Relaxed structures from a DFT study of interstitial Au at the coherent twin boundary on (111) in Ge (Fd-3m)

They can include metastable forms, forms that only their symmetry keeps from distorting, and reference structures, such as a clean host or a free molecule. Many lattices were held, and may come from another functional. Learned potentials proposed many of the starting structures, and made any amorphous part.

A periodic cell with the fault and a point defect at one site (1 Au and 240 Ge atoms, charge +1), relaxed in r2SCAN:
241
Lattice="12.0491 -6.9566 0 0 13.9131 0 0 0 32.8123" pbc="T T T"
Ge 3.974 -0.026 0.004
Ge 11.992 -0.036 0.003
Ge 7.974 6.924 0.004
Au 1.002 12.17 1.215
Ge 6.086 -3.446 2.438
Ge 8.05 0.023 2.45
Ge 2.067 3.514 2.438
Ge 6.054 3.481 2.45
Ge 10.087 3.504 2.437
Ge 11.978 -6.806 2.545
Ge 10.045 -3.459 2.451
Ge 4.044 0.016 2.474
Ge 12.046 -0.017 2.461
Ge 4.035 6.949 2.451
Ge 8.018 6.961 2.462
Ge 2.105 10.298 2.55
Ge 8.06 -4.636 3.283
Ge 10.036 -1.152 3.284
Ge 6.055 -1.137 3.284
Ge 4.051 2.333 3.284
Ge 8.071 2.34 3.27
Ge 0.045 2.453 3.31
Ge 2.024 5.819 3.283
Ge 6.029 5.788 3.283
Ge 10.025 5.819 3.297
Ge 0.012 9.248 3.297
Ge 4.157 9.245 3.31
Ge 2.087 -1.113 3.439
Ge 8.036 -4.636 5.739
Ge 6.031 -1.152 5.739
Ge 10.036 -1.159 5.739
Ge 4.025 2.321 5.739
Ge 8.044 2.325 5.729
Ge 12.045 2.302 5.749
Ge 2.012 5.798 5.739
Ge 6.022 5.793 5.739
Ge 10.025 5.803 5.749
Ge 0.006 2.338 5.76
Ge 4.036 9.271 5.761
Ge 1.986 12.741 5.863
Ge 10.045 -5.789 6.562
Ge 4.038 -2.323 6.581
Ge 8.034 -2.319 6.564
Ge 2.015 1.179 6.581
Ge 6.036 1.166 6.557
Ge 10.037 1.155 6.569
Ge 4.017 4.638 6.565
Ge 8.026 4.636 6.569
Ge 12.011 4.616 6.584
Ge 0 4.656 6.574
Ge 2.017 8.115 6.562
Ge 6.041 8.107 6.574
Ge 10.048 -5.792 9.041
Ge 8.037 -2.317 9.042
Ge 6.031 1.164 9.037
Ge 10.042 1.16 9.045
Ge 0.004 4.648 9.049
Ge 4.019 4.641 9.042
Ge 8.033 4.639 9.045
Ge 2.016 8.12 9.041
Ge 6.035 8.115 9.05
Ge 4.028 -2.318 9.056
Ge 2.014 1.17 9.056
Ge 12.044 4.635 9.058
Ge 8.039 -4.635 9.864
Ge 2.011 -1.158 9.859
Ge 6.033 -1.153 9.864
Ge 10.041 -1.157 9.865
Ge 0.002 2.327 9.865
Ge 4.025 2.323 9.865
Ge 8.035 2.321 9.864
Ge 2.013 5.802 9.863
Ge 6.026 5.797 9.865
Ge 10.038 5.802 9.865
Ge 0.003 9.271 9.865
Ge 4.024 9.274 9.864
Ge 8.037 -4.635 12.317
Ge 2.01 -1.158 12.314
Ge 6.03 -1.155 12.317
Ge 10.042 -1.157 12.318
Ge 0.002 2.323 12.318
Ge 4.022 2.322 12.318
Ge 8.036 2.321 12.317
Ge 2.012 5.801 12.317
Ge 6.027 5.799 12.318
Ge 10.041 5.801 12.318
Ge 0.003 9.275 12.317
Ge 4.02 9.276 12.317
Ge 6.027 -3.475 13.128
Ge 10.043 -3.476 13.132
Ge 0.002 0.002 13.128
Ge 4.018 0.002 13.128
Ge 8.036 0.003 13.132
Ge 2.011 3.48 13.128
Ge 6.028 3.48 13.132
Ge 10.043 3.48 13.128
Ge 0.002 6.957 13.131
Ge 4.019 6.958 13.131
Ge 8.033 6.959 13.131
Ge 2.01 10.436 13.128
Ge 6.025 -3.476 15.584
Ge 10.042 -3.477 15.587
Ge 0.001 0.002 15.584
Ge 4.017 0.002 15.584
Ge 8.034 0.003 15.587
Ge 2.009 3.48 15.584
Ge 6.027 3.48 15.587
Ge 10.042 3.48 15.584
Ge 0.001 6.957 15.586
Ge 4.017 6.958 15.586
Ge 8.033 6.959 15.586
Ge 2.009 10.437 15.584
Ge 10.041 -5.796 16.399
Ge 4.016 -2.317 16.398
Ge 8.033 -2.317 16.398
Ge 2.008 1.161 16.398
Ge 6.024 1.16 16.399
Ge 10.042 1.161 16.399
Ge 0.001 4.638 16.399
Ge 4.016 4.639 16.398
Ge 8.034 4.639 16.4
Ge 2.008 8.117 16.399
Ge 6.024 8.118 16.399
Ge 0 11.596 16.398
Ge 10.04 -5.796 18.855
Ge 4.016 -2.318 18.854
Ge 8.032 -2.318 18.853
Ge 2.007 1.161 18.855
Ge 6.023 1.16 18.854
Ge 10.041 1.161 18.855
Ge 0 4.638 18.855
Ge 4.016 4.639 18.852
Ge 8.033 4.639 18.855
Ge 2.007 8.117 18.855
Ge 6.024 8.118 18.855
Ge -0.001 11.596 18.855
Ge 8.031 -4.636 19.667
Ge 12.047 -4.637 19.667
Ge 2.007 -1.159 19.668
Ge 6.024 -1.159 19.666
Ge 10.039 -1.159 19.666
Ge 4.015 2.321 19.666
Ge 8.031 2.319 19.666
Ge 12.047 2.32 19.669
Ge 2.007 5.797 19.667
Ge 6.022 5.798 19.666
Ge 10.04 5.798 19.669
Ge 4.014 9.276 19.667
Ge 8.03 -4.635 22.12
Ge 12.046 -4.638 22.12
Ge 2.008 -1.158 22.122
Ge 6.025 -1.159 22.119
Ge 10.039 -1.16 22.118
Ge 4.016 2.321 22.119
Ge 8.031 2.319 22.119
Ge 12.047 2.319 22.122
Ge 2.008 5.796 22.12
Ge 6.023 5.798 22.118
Ge 10.039 5.798 22.122
Ge 4.014 9.275 22.12
Ge 12.047 -6.956 22.94
Ge 10.038 -3.478 22.939
Ge 4.017 0.002 22.932
Ge 8.032 0 22.938
Ge 12.047 -0.003 22.933
Ge 2.005 3.476 22.937
Ge 6.023 3.479 22.938
Ge 10.036 3.477 22.939
Ge 4.014 6.956 22.938
Ge 8.028 6.959 22.934
Ge 2.006 10.435 22.939
Ge 6.019 10.436 22.937
Ge 10.036 -3.478 25.416
Ge 4.023 0.004 25.406
Ge 8.033 -0.001 25.414
Ge 12.048 -0.009 25.408
Ge 2.004 3.471 25.413
Ge 6.023 3.479 25.415
Ge 10.033 3.474 25.416
Ge 4.013 6.953 25.415
Ge 8.024 6.96 25.408
Ge 12.046 6.956 25.417
Ge 2.006 10.433 25.416
Ge 6.016 10.436 25.413
Ge 12.043 -4.639 26.237
Ge 2.017 -1.154 26.219
Ge 6.026 -1.158 26.232
Ge 10.04 -1.16 26.235
Ge 4.017 2.32 26.232
Ge 8.027 2.316 26.24
Ge 12.045 2.31 26.221
Ge 2.007 5.789 26.228
Ge 6.023 5.798 26.235
Ge 10.031 5.798 26.222
Ge 4.012 9.271 26.237
Ge 8.024 9.279 26.228
Ge 8.018 -4.629 28.68
Ge 12.042 -4.637 28.692
Ge 6.032 -1.157 28.685
Ge 10.042 -1.16 28.689
Ge 2.049 -1.138 28.67
Ge 4.022 2.323 28.685
Ge 8.023 2.312 28.697
Ge 12.044 2.298 28.673
Ge 2.008 5.779 28.68
Ge 6.025 5.797 28.689
Ge 10.021 5.802 28.674
Ge 4.015 9.267 28.692
Ge 0.023 11.607 29.383
Ge 4.034 -2.325 29.501
Ge 8.036 -2.315 29.51
Ge 12.046 -2.32 29.512
Ge 2.013 1.176 29.501
Ge 6.015 1.154 29.521
Ge 10.033 1.157 29.511
Ge 4.022 4.638 29.51
Ge 8.027 4.631 29.511
Ge 2.004 8.097 29.49
Ge 6.023 8.113 29.512
Ge 10.023 8.12 29.489
Ge 11.971 4.589 31.81
Ge 1.966 7.98 31.943
Ge 9.904 8.146 31.943
Ge 8.031 -2.31 31.969
Ge 12.036 -2.341 31.971
Ge 5.989 1.138 31.983
Ge 10.008 1.145 31.969
Ge 2 1.186 31.956
Ge 4.024 4.629 31.969
Ge 8.005 4.616 31.969
Ge 6 8.114 31.971
Ge 4.037 11.572 31.956
Ge 11.956 -6.817 32.707
Ge 2.085 10.281 32.709
Ge 6.043 -3.483 32.792
Ge 10.024 -3.471 32.803
Ge 8.006 -0.004 32.804
Ge 2.013 3.495 32.792
Ge 6.009 3.455 32.804
Ge 10.014 3.462 32.779
Ge 4.015 6.936 32.803

A periodic cell with the fault and a point defect at one site (1 Au and 240 Ge atoms, charge +1), relaxed in r2SCAN:
241
Lattice="12.0491 -6.9566 0 0 13.9131 0 0 0 32.8123" pbc="T T T"
Ge 9.978 -3.512 0.007
Ge 5.977 3.45 0.007
Ge 1.947 10.397 0.008
Au 3.005 1.732 1.222
Ge 0.042 0.025 2.441
Ge 8.089 0.031 2.442
Ge 4.071 6.991 2.442
Ge 6.04 -3.487 2.455
Ge 10.022 -3.475 2.465
Ge 6.05 3.493 2.476
Ge 10.054 3.5 2.454
Ge 1.933 3.629 2.55
Ge -0.001 6.975 2.455
Ge 8.058 6.958 2.454
Ge 2.001 10.417 2.466
Ge 4.109 -0.141 2.551
Ge 12.029 -4.616 3.3
Ge 6.16 -1.191 3.315
Ge 10.064 -1.159 3.287
Ge 8.059 2.339 3.288
Ge 12.04 2.326 3.288
Ge 6.055 5.81 3.288
Ge 10.075 5.817 3.273
Ge 2.048 5.931 3.315
Ge 4.028 9.295 3.287
Ge 8.034 9.265 3.288
Ge 2.015 12.725 3.301
Ge 4.092 2.365 3.442
Ge 10.04 -1.159 5.743
Ge 8.035 2.324 5.743
Ge 12.04 2.317 5.744
Ge 6.029 5.797 5.742
Ge 10.048 5.802 5.733
Ge 4.015 9.275 5.743
Ge 8.026 9.269 5.743
Ge 12.029 -4.635 5.753
Ge 6.041 -1.165 5.765
Ge 2.01 5.814 5.765
Ge 2 12.734 5.754
Ge 3.99 2.304 5.866
Ge 4.021 -2.321 6.566
Ge 8.044 -2.33 6.579
Ge 1.966 1.135 6.588
Ge 6.041 1.153 6.585
Ge 10.038 1.157 6.569
Ge 0 4.643 6.566
Ge 8.04 4.643 6.561
Ge 12.04 4.631 6.573
Ge 4.019 4.656 6.584
Ge 2.004 8.132 6.579
Ge 6.021 8.115 6.568
Ge 10.03 8.113 6.573
Ge 4.02 -2.317 9.045
Ge 10.041 1.158 9.046
Ge 0.003 4.64 9.045
Ge 8.036 4.64 9.041
Ge 12.046 4.636 9.05
Ge 6.023 8.117 9.046
Ge 10.038 8.115 9.049
Ge 8.039 -2.322 9.054
Ge 1.999 1.154 9.061
Ge 6.033 1.158 9.06
Ge 4.019 4.646 9.06
Ge 2.008 8.124 9.054
Ge 12.042 -4.635 9.869
Ge 6.028 -1.163 9.869
Ge 10.044 -1.159 9.868
Ge 4.015 2.318 9.862
Ge 8.037 2.323 9.868
Ge 12.045 2.319 9.869
Ge 2.006 5.802 9.869
Ge 6.03 5.8 9.868
Ge 10.04 5.797 9.867
Ge 4.017 9.278 9.868
Ge 8.03 9.272 9.869
Ge 2.007 12.747 9.868
Ge 12.046 -4.637 12.321
Ge 6.024 -1.162 12.321
Ge 10.041 -1.16 12.321
Ge 4.014 2.317 12.317
Ge 8.034 2.32 12.321
Ge 12.046 2.318 12.322
Ge 2.006 5.798 12.321
Ge 6.026 5.797 12.321
Ge 10.039 5.797 12.321
Ge 4.016 9.276 12.321
Ge 8.031 9.274 12.322
Ge 2.007 12.75 12.321
Ge 10.037 -3.479 13.135
Ge 4.014 -0.002 13.132
Ge 8.031 0 13.132
Ge 12.047 -0.001 13.136
Ge 2.006 3.477 13.132
Ge 6.022 3.477 13.132
Ge 10.04 3.479 13.136
Ge 4.015 6.956 13.132
Ge 8.032 6.956 13.136
Ge 12.047 6.956 13.132
Ge 2.006 10.432 13.135
Ge 6.023 10.433 13.136
Ge 10.038 -3.48 15.59
Ge 4.014 -0.002 15.588
Ge 8.031 -0.002 15.588
Ge 12.047 -0.002 15.591
Ge 2.006 3.477 15.588
Ge 6.021 3.477 15.588
Ge 10.039 3.477 15.591
Ge 4.014 6.955 15.588
Ge 8.031 6.955 15.591
Ge 12.046 6.955 15.588
Ge 2.005 10.432 15.59
Ge 6.022 10.433 15.591
Ge 8.029 -2.32 16.404
Ge 12.046 -2.322 16.403
Ge 2.005 1.157 16.402
Ge 6.021 1.157 16.402
Ge 10.037 1.157 16.402
Ge 4.013 4.635 16.402
Ge 8.029 4.635 16.403
Ge 12.046 4.636 16.403
Ge 2.006 8.113 16.404
Ge 6.021 8.114 16.402
Ge 10.038 8.114 16.404
Ge 4.012 11.592 16.403
Ge 8.028 -2.321 18.859
Ge 12.044 -2.322 18.859
Ge 2.004 1.157 18.858
Ge 6.02 1.156 18.858
Ge 10.037 1.157 18.857
Ge 4.012 4.635 18.858
Ge 8.028 4.634 18.858
Ge 12.045 4.635 18.859
Ge 2.004 8.113 18.859
Ge 6.02 8.113 18.857
Ge 10.037 8.113 18.859
Ge 4.011 11.591 18.858
Ge 12.044 -4.642 19.672
Ge 6.019 -1.163 19.671
Ge 10.036 -1.162 19.671
Ge 4.011 2.315 19.672
Ge 8.028 2.315 19.67
Ge 12.044 2.315 19.67
Ge 2.002 5.793 19.671
Ge 6.019 5.794 19.671
Ge 10.035 5.793 19.671
Ge 4.012 9.272 19.671
Ge 8.027 9.272 19.67
Ge 2.003 12.751 19.672
Ge 12.044 -4.642 22.126
Ge 6.018 -1.164 22.124
Ge 10.035 -1.161 22.124
Ge 4.012 2.316 22.126
Ge 8.03 2.315 22.123
Ge 12.044 2.314 22.123
Ge 2.002 5.793 22.124
Ge 6.02 5.795 22.123
Ge 10.035 5.793 22.123
Ge 4.013 9.27 22.124
Ge 8.027 9.272 22.123
Ge 2.003 12.75 22.126
Ge 10.033 -3.481 22.937
Ge 4.01 -0.004 22.943
Ge 8.024 -0.004 22.941
Ge 12.043 -0.004 22.943
Ge 2.002 3.474 22.943
Ge 6.022 3.476 22.937
Ge 10.036 3.474 22.942
Ge 4.009 6.95 22.941
Ge 8.028 6.953 22.942
Ge 12.041 6.951 22.943
Ge 2.003 10.428 22.937
Ge 6.019 10.43 22.943
Ge 10.028 -3.479 25.412
Ge 4.009 -0.006 25.42
Ge 8.02 -0.003 25.417
Ge 12.04 -0.004 25.42
Ge 2.001 3.473 25.42
Ge 6.027 3.479 25.411
Ge 10.036 3.473 25.418
Ge 4.008 6.946 25.417
Ge 12.037 6.948 25.42
Ge 8.027 6.954 25.419
Ge 2.002 10.422 25.412
Ge 6.017 10.427 25.42
Ge 12.035 -4.64 26.225
Ge 6.016 -1.167 26.24
Ge 10.028 -1.16 26.232
Ge 4.02 2.32 26.223
Ge 8.03 2.316 26.236
Ge 12.044 2.314 26.239
Ge 1.998 5.792 26.24
Ge 6.021 5.795 26.236
Ge 10.03 5.79 26.244
Ge 4.01 9.263 26.232
Ge 8.027 9.272 26.239
Ge 2 12.741 26.226
Ge 12.024 -4.636 28.677
Ge 6.017 -1.17 28.696
Ge 10.021 -1.154 28.684
Ge 4.051 2.338 28.674
Ge 8.035 2.318 28.689
Ge 12.045 2.315 28.694
Ge 1.996 5.795 28.696
Ge 6.025 5.798 28.689
Ge 10.027 5.788 28.701
Ge 4.012 9.254 28.684
Ge 8.028 9.272 28.693
Ge 1.998 12.73 28.677
Ge 2.026 1.169 29.388
Ge 8.026 -2.324 29.515
Ge 12.026 -2.317 29.493
Ge 6.037 1.151 29.505
Ge 10.039 1.161 29.514
Ge 8.019 4.629 29.524
Ge 12.036 4.632 29.515
Ge 4.016 4.651 29.505
Ge 2 8.112 29.516
Ge 6.025 8.112 29.514
Ge 10.031 8.107 29.515
Ge 4.007 11.572 29.493
Ge 1.924 1.112 31.815
Ge 11.907 -2.29 31.946
Ge 3.97 11.456 31.947
Ge 8.003 -2.323 31.974
Ge 6.039 1.135 31.96
Ge 10.033 1.167 31.972
Ge 7.993 4.614 31.987
Ge 12.012 4.621 31.973
Ge 4.003 4.662 31.96
Ge 1.99 8.092 31.975
Ge 6.028 8.105 31.973
Ge 10.008 8.092 31.973
Ge 4.087 -0.155 32.711
Ge 1.909 3.617 32.713
Ge 8.046 -0.007 32.796
Ge 12.027 0.006 32.807
Ge 10.01 3.473 32.808
Ge 8.013 6.931 32.808
Ge 12.018 6.939 32.783
Ge 4.017 6.971 32.796
Ge 6.018 10.412 32.807

A periodic cell with the fault and a point defect at one site (1 Au and 240 Ge atoms, charge +1), relaxed in r2SCAN:
241
Lattice="12.0491 -6.9566 0 0 13.9131 0 0 0 32.8123" pbc="T T T"
Ge 6.021 -3.477 2.435
Ge 10.033 -3.471 2.42
Ge -0.001 0 2.416
Ge 4.026 0.003 2.42
Ge 8.032 0 2.436
Ge 2.015 3.486 2.42
Ge 6.027 3.48 2.435
Ge 10.038 3.468 2.42
Ge -0.001 6.953 2.435
Ge 4.016 6.957 2.435
Ge 8.022 6.959 2.42
Ge 2.01 10.425 2.42
Ge 8.034 -4.638 3.247
Ge 2.017 -1.164 3.204
Ge 0 2.329 3.205
Ge 4.015 2.318 3.247
Ge 10.032 5.793 3.204
Ge 0 9.277 3.246
Ge 6.026 -1.159 3.253
Ge 10.04 -1.158 3.253
Ge 8.033 2.318 3.253
Ge 2.009 5.799 3.253
Ge 6.023 5.798 3.253
Ge 4.017 9.275 3.253
Ge 12.047 -4.601 5.652
Ge 6.019 -1.157 5.709
Ge 10.039 -1.166 5.709
Ge 4.067 2.348 5.707
Ge 8.035 2.322 5.709
Ge 12.046 2.255 5.707
Ge 2.008 5.792 5.709
Ge 6.028 5.799 5.709
Ge 10.009 5.779 5.651
Ge 4.009 9.278 5.709
Ge 7.977 9.304 5.707
Ge 2.038 12.734 5.651
Ge 10.014 -5.78 6.477
Ge 4.022 -2.321 6.543
Ge 8.028 -2.302 6.545
Ge 10.026 1.146 6.545
Ge 2.032 1.174 6.478
Ge 6.042 1.155 6.545
Ge 0 4.646 6.543
Ge 8.027 4.635 6.543
Ge 4.02 4.655 6.545
Ge 2.02 8.104 6.545
Ge 6.005 8.111 6.545
Ge 0 11.56 6.475
Au 12.045 6.946 7.789
Ge 4.024 -2.322 9.025
Ge 8.028 -2.301 9.023
Ge 10.026 1.146 9.023
Ge 6.042 1.155 9.023
Ge 0 4.647 9.025
Ge 8.026 4.635 9.025
Ge 4.021 4.656 9.023
Ge 2.021 8.104 9.023
Ge 6.006 8.111 9.023
Ge 10.014 -5.779 9.093
Ge 2.034 1.175 9.092
Ge 0.001 11.559 9.096
Ge 12.048 -4.6 9.917
Ge 2.039 -1.178 9.917
Ge 6.02 -1.156 9.859
Ge 10.04 -1.165 9.859
Ge 4.069 2.349 9.861
Ge 8.036 2.322 9.86
Ge 12.047 2.253 9.862
Ge 2.008 5.792 9.859
Ge 6.028 5.8 9.859
Ge 10.009 5.779 9.918
Ge 4.01 9.279 9.859
Ge 7.977 9.306 9.862
Ge 8.034 -4.637 12.322
Ge 6.027 -1.158 12.315
Ge 10.041 -1.158 12.315
Ge 4.016 2.32 12.321
Ge 8.033 2.319 12.315
Ge 2.01 5.799 12.315
Ge 6.024 5.799 12.315
Ge 0 9.277 12.322
Ge 4.017 9.276 12.315
Ge 2.017 -1.162 12.364
Ge 0.001 2.33 12.364
Ge 10.034 5.794 12.365
Ge 6.021 -3.475 13.133
Ge 10.034 -3.47 13.148
Ge 4.027 0.004 13.148
Ge 8.033 0.001 13.133
Ge 2.016 3.487 13.148
Ge 6.028 3.481 13.133
Ge 10.038 3.469 13.149
Ge 0 6.953 13.134
Ge 4.016 6.958 13.132
Ge 8.023 6.96 13.148
Ge 2.011 10.426 13.148
Ge 0 0.001 13.153
Ge 6.026 -3.477 15.593
Ge 10.036 -3.475 15.602
Ge 0.001 0.002 15.606
Ge 4.023 0.005 15.603
Ge 8.034 0.001 15.591
Ge 2.015 3.482 15.603
Ge 6.025 3.479 15.592
Ge 10.043 3.473 15.603
Ge 0.001 6.958 15.593
Ge 4.018 6.958 15.591
Ge 8.029 6.961 15.603
Ge 2.009 10.43 15.602
Ge 10.039 -5.795 16.414
Ge 4.017 -2.318 16.409
Ge 8.029 -2.315 16.413
Ge 2.011 1.162 16.414
Ge 6.03 1.162 16.414
Ge 10.041 1.155 16.414
Ge 0 4.638 16.409
Ge 4.021 4.642 16.414
Ge 8.033 4.638 16.409
Ge 2.01 8.112 16.413
Ge 6.021 8.119 16.414
Ge 0.001 11.593 16.414
Ge 10.041 -5.796 18.869
Ge 4.018 -2.319 18.866
Ge 8.032 -2.317 18.869
Ge 2.011 1.161 18.869
Ge 6.028 1.161 18.869
Ge 10.042 1.158 18.869
Ge 0.001 4.639 18.866
Ge 4.02 4.64 18.869
Ge 8.033 4.638 18.866
Ge 2.01 8.114 18.869
Ge 6.024 8.118 18.869
Ge 0.001 11.594 18.869
Ge 8.032 -4.637 19.681
Ge 2.009 -1.159 19.68
Ge 6.024 -1.158 19.682
Ge 10.041 -1.161 19.682
Ge 0.001 2.319 19.68
Ge 4.019 2.32 19.681
Ge 8.035 2.319 19.683
Ge 2.009 5.795 19.682
Ge 6.026 5.799 19.682
Ge 10.041 5.797 19.68
Ge 0.001 9.274 19.681
Ge 4.015 9.276 19.682
Ge 8.034 -4.637 22.134
Ge 2.011 -1.159 22.134
Ge 6.026 -1.159 22.134
Ge 10.043 -1.16 22.135
Ge 0.002 2.32 22.134
Ge 4.019 2.32 22.134
Ge 8.036 2.32 22.135
Ge 2.01 5.796 22.134
Ge 6.027 5.798 22.135
Ge 10.042 5.797 22.133
Ge 0.002 9.275 22.134
Ge 4.018 9.276 22.135
Ge 6.025 -3.478 22.951
Ge 10.042 -3.479 22.952
Ge 0.001 0 22.951
Ge 4.017 0 22.952
Ge 8.034 0 22.952
Ge 2.01 3.477 22.952
Ge 6.026 3.478 22.952
Ge 10.043 3.478 22.952
Ge 0.001 6.956 22.951
Ge 4.017 6.956 22.952
Ge 8.034 6.957 22.952
Ge 2.009 10.435 22.952
Ge 6.025 -3.479 25.427
Ge 10.041 -3.479 25.428
Ge 0 -0.001 25.428
Ge 4.016 0 25.428
Ge 8.033 -0.001 25.428
Ge 2.009 3.477 25.428
Ge 6.025 3.478 25.428
Ge 10.042 3.478 25.428
Ge 0.001 6.956 25.427
Ge 4.017 6.956 25.428
Ge 8.034 6.957 25.428
Ge 2.008 10.434 25.428
Ge 8.034 -4.637 26.245
Ge 2.01 -1.16 26.246
Ge 6.025 -1.159 26.245
Ge 10.042 -1.16 26.245
Ge 0.001 2.319 26.246
Ge 4.018 2.319 26.246
Ge 8.035 2.319 26.244
Ge 2.009 5.796 26.245
Ge 6.027 5.798 26.245
Ge 10.042 5.797 26.246
Ge 0.001 9.275 26.246
Ge 4.017 9.276 26.244
Ge 8.031 -4.638 28.699
Ge 2.008 -1.161 28.699
Ge 6.023 -1.159 28.698
Ge 10.04 -1.162 28.697
Ge 0 2.318 28.699
Ge 4.018 2.319 28.699
Ge 8.034 2.318 28.697
Ge 2.009 5.794 28.698
Ge 6.026 5.797 28.697
Ge 10.04 5.796 28.7
Ge 0 9.272 28.699
Ge 4.015 9.275 28.697
Ge 10.04 -5.797 29.511
Ge 4.017 -2.32 29.514
Ge 8.031 -2.318 29.511
Ge 2.01 1.159 29.511
Ge 6.028 1.16 29.511
Ge 10.041 1.156 29.511
Ge 0 4.637 29.514
Ge 4.019 4.638 29.511
Ge 8.033 4.636 29.514
Ge 2.009 8.113 29.511
Ge 6.023 8.117 29.511
Ge 0 11.592 29.511
Ge 10.038 -5.797 31.966
Ge 4.015 -2.32 31.971
Ge 8.028 -2.316 31.967
Ge 2.01 1.16 31.966
Ge 6.029 1.161 31.966
Ge 10.04 1.154 31.966
Ge -0.001 4.637 31.971
Ge 4.02 4.64 31.966
Ge 8.032 4.637 31.971
Ge 2.008 8.11 31.966
Ge 6.02 8.118 31.966
Ge 0 11.591 31.967
Ge 6.024 -3.478 32.787
Ge 10.035 -3.476 32.778
Ge 0 0 32.775
Ge 4.022 0.003 32.777
Ge 8.033 0 32.789
Ge 2.014 3.481 32.778
Ge 6.024 3.478 32.788
Ge 10.042 3.472 32.778
Ge 0 6.956 32.787
Ge 4.017 6.956 32.789
Ge 8.028 6.96 32.777
Ge 2.007 10.428 32.778
